Relaxed crystal structures

Y4CuZn3 (Im-3m), relaxed in r2SCAN:
{"group": "Im-3m", "cell": {"a": 7.08}, "sites": [["Y", "8c", 0.25, 0.25, 0.25], ["Cu", "2a", 0, 0, 0], ["Zn", "6b", 0, 0.5, 0.5]]}

Zr5CuZn3 (I4mm), relaxed in r2SCAN:
{"group": "I4mm", "cell": {"a": 3.274, "c": 31.449}, "sites": [["Zr", "2a", 0, 0, 0], ["Zr", "2a", 0, 0, 0.1061], ["Zr", "2a", 0, 0, 0.2143], ["Zr", "2a", 0, 0, 0.3227], ["Zr", "2a", 0, 0, 0.4324], ["Cu", "2a", 0, 0, 0.5549], ["Zn", "2a", 0, 0, 0.6598], ["Zn", "2a", 0, 0, 0.7682], ["Zn", "2a", 0, 0, 0.8763]]}

Zr2CuZn2Al (C2/m), relaxed in r2SCAN:
{"group": "C2/m", "cell": {"a": 8.938, "b": 5.204, "c": 5.144, "beta": 124.68}, "sites": [["Zr", "4i", 0.3748, 0, 0.6238], ["Cu", "2a", 0, 0, 0], ["Al", "2c", 0, 0, 0.5], ["Zn", "4e", 0.25, 0.25, 0]]}

HfZrCuZn2Al (Cm), relaxed in r2SCAN:
{"group": "Cm", "cell": {"a": 8.891, "b": 5.179, "c": 5.123, "beta": 124.64}, "sites": [["Zr", "2a", 0.375, 0, 0.624], ["Hf", "2a", 0.6256, 0, 0.3768], ["Cu", "2a", 0.0001, 0, 0.0006], ["Al", "2a", 0.0001, 0, 0.5002], ["Zn", "4b", 0.2501, 0.2501, 0.0004]]}

Zr2CuZn2Al (C2/m), relaxed in PBEsol:
{"group": "C2/m", "cell": {"a": 8.83, "b": 5.164, "c": 5.097, "beta": 124.41}, "sites": [["Zr", "4i", 0.375, 0, 0.6237], ["Cu", "2a", 0, 0, 0], ["Al", "2c", 0, 0, 0.5], ["Zn", "4e", 0.25, 0.25, 0]]}

Nb2CuZn2Al (C2/m), relaxed in PBEsol:
{"group": "C2/m", "cell": {"a": 8.501, "b": 4.974, "c": 4.925, "beta": 124.2}, "sites": [["Nb", "4i", 0.3747, 0, 0.621], ["Cu", "2a", 0, 0, 0], ["Al", "2c", 0, 0, 0.5], ["Zn", "4e", 0.25, 0.25, 0]]}

Nb2CuZn2Al (C2/m), relaxed in r2SCAN:
{"group": "C2/m", "cell": {"a": 8.551, "b": 5.001, "c": 4.957, "beta": 124.22}, "sites": [["Nb", "4i", 0.3747, 0, 0.6215], ["Cu", "2a", 0, 0, 0], ["Al", "2c", 0, 0, 0.5], ["Zn", "4e", 0.25, 0.25, 0]]}

Nb2CuZn2Al (Cmcm), relaxed in r2SCAN:
{"group": "Cmcm", "cell": {"a": 5.033, "b": 8.596, "c": 8.105}, "sites": [["Nb", "8f", 0, 0.3355, 0.067], ["Al", "4a", 0, 0, 0], ["Cu", "4c", 0, 0.8344, 0.25], ["Zn", "8g", 0.2608, 0.0916, 0.25]]}

Nb2CuZn2Al (Cmcm), relaxed in r2SCAN:
{"group": "Cmcm", "cell": {"a": 5.026, "b": 8.767, "c": 7.956}, "sites": [["Nb", "8f", 0, 0.3328, 0.0684], ["Cu", "4a", 0, 0, 0], ["Al", "4c", 0, 0.8301, 0.25], ["Zn", "8g", 0.2556, 0.0852, 0.25]]}
